Relaxed structures: P42/mnm TiO2(100) on I41/amd ScVO4(110)

2 cells of TiO2(100) on 1 of ScVO4(110), with [011] along [1-1-1]; the film is strained by +4.4% and +3.4% in the plane and −3.8% along its normal. The learned potential PET-MAD placed the film on the substrate, for up to three pairs of terminations. DFT then relaxed up to 6 Å on each side of the interface, with the rest of the substrate held and the rest of the film rigid, and the same atoms of each slab alone.

The interface (64 O, 8 Sc, 16 Ti and 8 V atoms), relaxed in r2SCAN+rVV10:
96
Lattice="5.6838 0 0 -2.3916 5.1561 0 0 0 50.4" pbc="T T F"
O 4.35 1.105 7.022
O -1.034 4.062 7.019
V -1.192 2.584 7.857
Sc 2.845 0.009 8.115
O 3.072 2.284 8.827
O 0.211 2.877 8.844
O 1.391 0.424 9.477
O 1.903 4.738 9.48
Sc 1.649 2.58 10.327
V 0.002 0.001 10.382
O -0.193 1.397 11.31
O 3.491 3.754 11.3
O 2.659 1.418 11.839
O 0.637 3.737 11.842
V 2.842 0 12.767
Sc -1.196 2.578 12.767
O 4.21 0.423 13.692
O -0.918 4.733 13.692
O 0.278 2.155 14.237
O 3.014 3.001 14.237
Sc 0 0 15.162
V 1.646 2.578 15.162
O 1.838 1.159 16.087
O 1.454 3.997 16.087
O 4.68 1.159 16.632
O -1.388 3.997 16.632
Sc 2.842 0 17.557
V -1.196 2.578 17.557
O 3.12 2.155 18.483
O 0.172 3.001 18.483
O 1.368 0.423 19.027
O 1.924 4.733 19.027
V 0 0 19.952
Sc 1.646 2.578 19.952
O -0.215 1.433 20.851
O 3.501 3.751 20.899
O 2.577 1.405 21.407
O 0.662 3.767 21.405
V 2.83 0.016 22.326
Sc -1.127 2.581 22.383
O 4.207 0.528 23.205
O -0.861 4.652 23.304
O 0.538 2.043 23.674
O 2.98 3.024 23.836
Sc 3.212 5.077 24.62
V 1.67 2.575 24.837
O 1.379 4.096 25.555
O -0.266 1.488 25.905
O 2.513 1.471 25.971
O -1.388 4.063 26.1
Ti 4.316 2.292 26.989
Ti -0.02 4.938 27.08
O 3.98 0.542 27.927
O 0.029 3.203 27.949
O 1.168 0.588 28.282
O 2.805 3.161 28.302
Ti 2.832 4.775 29.145
Ti 1.216 2.277 29.286
O -0.315 1.573 30.119
O 1.347 4.082 30.144
O 2.531 1.519 30.494
O -1.497 4.131 30.491
Ti 4.033 2.211 31.406
Ti -0.005 4.789 31.406
O 4.029 0.584 32.329
O -0.009 3.162 32.329
O 1.181 0.583 32.71
O 2.828 3.161 32.71
Ti 1.187 2.209 33.617
Ti 2.833 4.787 33.617
O -0.315 1.539 34.534
O 1.331 4.117 34.534
O 2.528 1.537 34.915
O -1.51 4.115 34.915
Ti 4.033 2.211 35.818
Ti -0.005 4.789 35.818
O 4.029 0.584 36.74
O -0.009 3.162 36.74
O 1.181 0.583 37.121
O 2.828 3.161 37.121
Ti 1.187 2.209 38.028
Ti 2.833 4.787 38.028
O -0.25 1.519 38.958
O 1.396 4.097 38.958
O 2.575 1.505 39.339
O -1.463 4.083 39.339
Ti 4.027 2.344 40.239
Ti -0.01 4.922 40.239
O 4.095 0.55 41.159
O 0.057 3.128 41.159
O 1.366 0.48 41.591
O 3.012 3.058 41.591
Ti 1.162 2.421 42.411
Ti 2.808 4.999 42.411
O -0.03 1.37 43.362
O 1.616 3.948 43.362

The strained slab of P42/mnm TiO2(100) alone (32 O and 16 Ti atoms), relaxed in r2SCAN+rVV10:
48
Lattice="5.6838 0 0 -2.3916 5.1561 0 0 0 30.72" pbc="T T F"
O 2.804 1.361 6.721
O -1.234 3.939 6.72
Ti 3.987 2.42 7.674
Ti -0.051 4.998 7.674
O 4.171 0.49 8.513
O 0.133 3.068 8.513
O 1.227 0.553 8.924
O 2.873 3.131 8.924
Ti 1.184 2.361 9.844
Ti 2.831 4.939 9.844
O -0.278 1.503 10.75
O 1.368 4.081 10.75
O 2.571 1.515 11.123
O -1.466 4.093 11.122
Ti 4.019 2.218 12.044
Ti -0.019 4.796 12.044
O 4.015 0.592 12.967
O -0.023 3.17 12.967
O 1.168 0.59 13.348
O 2.814 3.168 13.348
Ti 1.173 2.217 14.255
Ti 2.819 4.795 14.255
O -0.329 1.547 15.172
O 1.317 4.125 15.172
O 2.514 1.544 15.553
O -1.523 4.122 15.553
Ti 4.019 2.218 16.456
Ti -0.019 4.796 16.456
O 4.015 0.592 17.378
O -0.023 3.17 17.378
O 1.168 0.59 17.759
O 2.814 3.168 17.759
Ti 1.173 2.217 18.666
Ti 2.819 4.795 18.666
O -0.264 1.526 19.596
O 1.382 4.105 19.596
O 2.561 1.512 19.977
O -1.476 4.09 19.977
Ti 4.013 2.351 20.877
Ti -0.024 4.929 20.877
O 4.081 0.558 21.797
O 0.044 3.136 21.797
O 1.352 0.488 22.229
O 2.998 3.066 22.229
Ti 1.148 2.429 23.049
Ti 2.794 5.007 23.049
O -0.044 1.378 24
O 1.602 3.956 24
